Relaxed structures: Fm-3m NaBr(110) on P42/mmc PtS(101)

3 cells of NaBr(110) on 3 of PtS(101), with [1-1-2] along [10-1]; the film is strained by +2.2% and −2.4% in the plane and +0.0% along its normal. The learned potential PET-MAD placed the film on the substrate, for up to three pairs of terminations. DFT then relaxed up to 6 Å on each side of the interface, with the rest of the substrate held and the rest of the film rigid, and the same atoms of each slab alone.

The interface (27 Br, 27 Na, 48 Pt and 48 S atoms), relaxed in r2SCAN+rVV10:
150
Lattice="0 7.0396 0 -10.4293 0 0 0 0 56" pbc="T T F"
S -6.953 3.448 7.19
S -3.477 3.448 7.19
S -0.001 3.448 7.19
Pt -8.692 2.14 7.982
Pt -5.215 2.14 7.982
Pt -1.739 2.14 7.982
Pt -10.427 5.553 7.998
Pt -6.95 5.553 7.998
Pt -3.474 5.553 7.998
S -6.952 0.762 8.646
S -3.476 0.762 8.646
S 0.001 0.762 8.646
S -10.428 5.122 10.201
S -6.951 5.122 10.201
S -3.475 5.122 10.201
Pt -6.953 0.27 10.92
Pt -3.476 0.27 10.92
Pt 0 0.27 10.92
Pt -8.689 3.781 10.916
Pt -5.213 3.781 10.916
Pt -1.736 3.781 10.916
S -10.428 2.452 11.677
S -6.951 2.452 11.677
S -3.475 2.452 11.677
S -6.953 6.826 13.183
S -3.476 6.826 13.183
S 0 6.826 13.183
Pt -6.953 1.975 13.938
Pt -3.476 1.975 13.938
Pt 0 1.975 13.938
Pt -8.691 5.495 13.938
Pt -5.215 5.495 13.938
Pt -1.738 5.495 13.938
S -6.953 4.164 14.694
S -3.476 4.164 14.694
S 0 4.164 14.694
S -6.953 1.503 16.206
S -3.476 1.503 16.206
S 0 1.503 16.206
Pt -8.691 0.172 16.961
Pt -5.215 0.172 16.961
Pt -1.738 0.172 16.961
Pt -6.953 3.692 16.961
Pt -3.476 3.692 16.961
Pt 0 3.692 16.961
S -6.953 5.881 17.717
S -3.476 5.881 17.717
S 0 5.881 17.717
S -6.953 3.22 19.228
S -3.476 3.22 19.228
S 0 3.22 19.228
Pt -8.691 1.889 19.984
Pt -5.215 1.889 19.984
Pt -1.738 1.889 19.984
Pt -6.953 5.409 19.984
Pt -3.476 5.409 19.984
Pt 0 5.409 19.984
S -6.953 0.558 20.74
S -3.476 0.558 20.74
S 0 0.558 20.74
S -6.953 4.937 22.251
S -3.476 4.937 22.251
S 0 4.937 22.251
Pt -6.953 0.086 23.007
Pt -3.476 0.086 23.007
Pt 0 0.086 23.007
Pt -8.691 3.606 23.007
Pt -5.215 3.606 23.007
Pt -1.738 3.606 23.007
S -6.953 2.275 23.763
S -3.476 2.275 23.763
S 0 2.275 23.763
S -6.949 6.648 25.278
S -10.412 6.652 25.285
S -3.463 6.68 25.29
Pt -10.411 1.81 26.028
Pt -6.93 1.796 26.02
Pt -3.457 1.833 26.045
Pt -8.68 5.318 26.091
Pt -1.735 5.346 26.091
Pt -5.197 5.356 26.103
S -6.905 3.971 26.779
S -0.02 3.983 26.826
S -3.473 4.005 26.854
S -10.335 1.289 28.261
S -6.942 1.254 28.253
S -3.394 1.333 28.297
Pt -8.637 6.911 28.891
Pt -5.148 6.955 28.886
Pt -1.665 6.975 28.908
Pt -10.213 3.494 29.026
Pt -7.194 3.474 28.951
Pt -3.255 3.549 29.074
S -6.894 5.601 29.667
S -10.373 5.663 29.807
S -3.404 5.727 29.793
Br -8.888 2.816 31.161
Na -5.492 2.819 31.386
Br -2.655 2.936 31.442
Na -1.787 0.136 31.87
Na -8.32 5.53 32.017
Br -6.324 0.422 32.49
Br -10.217 6.134 34.034
Br -6.572 3.883 34.13
Na -8.222 1.482 34.215
Na -1.442 3.66 34.173
Br -3.006 1.237 34.404
Na -4.896 6.159 34.431
Br -10.038 2.595 36.205
Na -4.88 2.558 36.217
Na -8.334 4.945 36.225
Br -3.092 4.854 36.276
Br -6.646 0.248 36.406
Na -1.325 0.185 36.357
Na -8.33 1.392 38.39
Br -3.115 1.392 38.39
Br -6.591 3.739 38.39
Na -1.377 3.739 38.39
Br -10.068 6.085 38.39
Na -4.853 6.085 38.39
Br -6.591 0.219 40.472
Na -1.377 0.219 40.472
Br -10.068 2.565 40.472
Na -4.853 2.565 40.472
Na -8.33 4.912 40.472
Br -3.115 4.912 40.472
Na -8.33 1.392 42.554
Br -3.115 1.392 42.554
Br -6.591 3.739 42.554
Na -1.377 3.739 42.554
Br -10.068 6.085 42.554
Na -4.853 6.085 42.554
Na -1.379 0.222 44.602
Na -4.855 2.568 44.602
Na -8.332 4.915 44.602
Br -6.59 0.22 44.653
Br -10.066 2.567 44.653
Br -3.113 4.913 44.653
Br -3.114 1.398 46.683
Br -6.591 3.745 46.683
Br -10.067 6.091 46.683
Na -8.324 1.397 46.813
Na -1.371 3.743 46.813
Na -4.847 6.09 46.813
Na -1.379 0.228 48.609
Na -4.855 2.574 48.609
Na -8.332 4.921 48.609
Br -6.586 0.221 48.845
Br -10.062 2.568 48.845
Br -3.11 4.914 48.845

The strained slab of Fm-3m NaBr(110) alone (27 Br and 27 Na atoms), relaxed in r2SCAN+rVV10:
54
Lattice="0 7.0396 0 -10.4293 0 0 0 0 30.24" pbc="T T F"
Br -6.588 0.225 6.747
Br -10.07 2.566 6.751
Br -3.114 4.912 6.751
Na -1.383 0.229 6.98
Na -4.858 2.571 6.985
Na -8.338 4.92 6.977
Na -8.328 1.396 8.768
Na -1.376 3.743 8.776
Na -4.856 6.088 8.769
Br -3.118 1.392 8.916
Br -6.597 3.746 8.909
Br -10.07 6.09 8.909
Br -6.594 0.225 10.943
Br -10.065 2.57 10.948
Br -3.116 4.912 10.944
Na -1.381 0.237 10.99
Na -4.855 2.57 10.993
Na -8.334 4.92 10.996
Na -8.333 1.398 13.038
Br -3.119 1.398 13.038
Br -6.595 3.745 13.038
Na -1.38 3.745 13.038
Br -10.071 6.091 13.038
Na -4.857 6.091 13.038
Br -6.595 0.225 15.12
Na -1.38 0.225 15.12
Br -10.071 2.571 15.12
Na -4.857 2.571 15.12
Na -8.333 4.918 15.12
Br -3.119 4.918 15.12
Na -8.333 1.398 17.202
Br -3.119 1.398 17.202
Br -6.595 3.745 17.202
Na -1.38 3.745 17.202
Br -10.071 6.091 17.202
Na -4.857 6.091 17.202
Br -6.593 0.226 19.302
Na -1.382 0.228 19.251
Br -10.069 2.573 19.302
Na -4.859 2.574 19.251
Na -8.335 4.921 19.251
Br -3.116 4.919 19.302
Br -3.118 1.404 21.331
Br -6.594 3.751 21.331
Br -10.071 6.097 21.331
Na -8.327 1.403 21.461
Na -1.374 3.749 21.461
Na -4.851 6.096 21.461
Na -1.382 0.234 23.257
Na -4.859 2.58 23.257
Na -8.335 4.927 23.257
Br -6.589 0.227 23.493
Br -10.066 2.574 23.493
Br -3.113 4.92 23.493
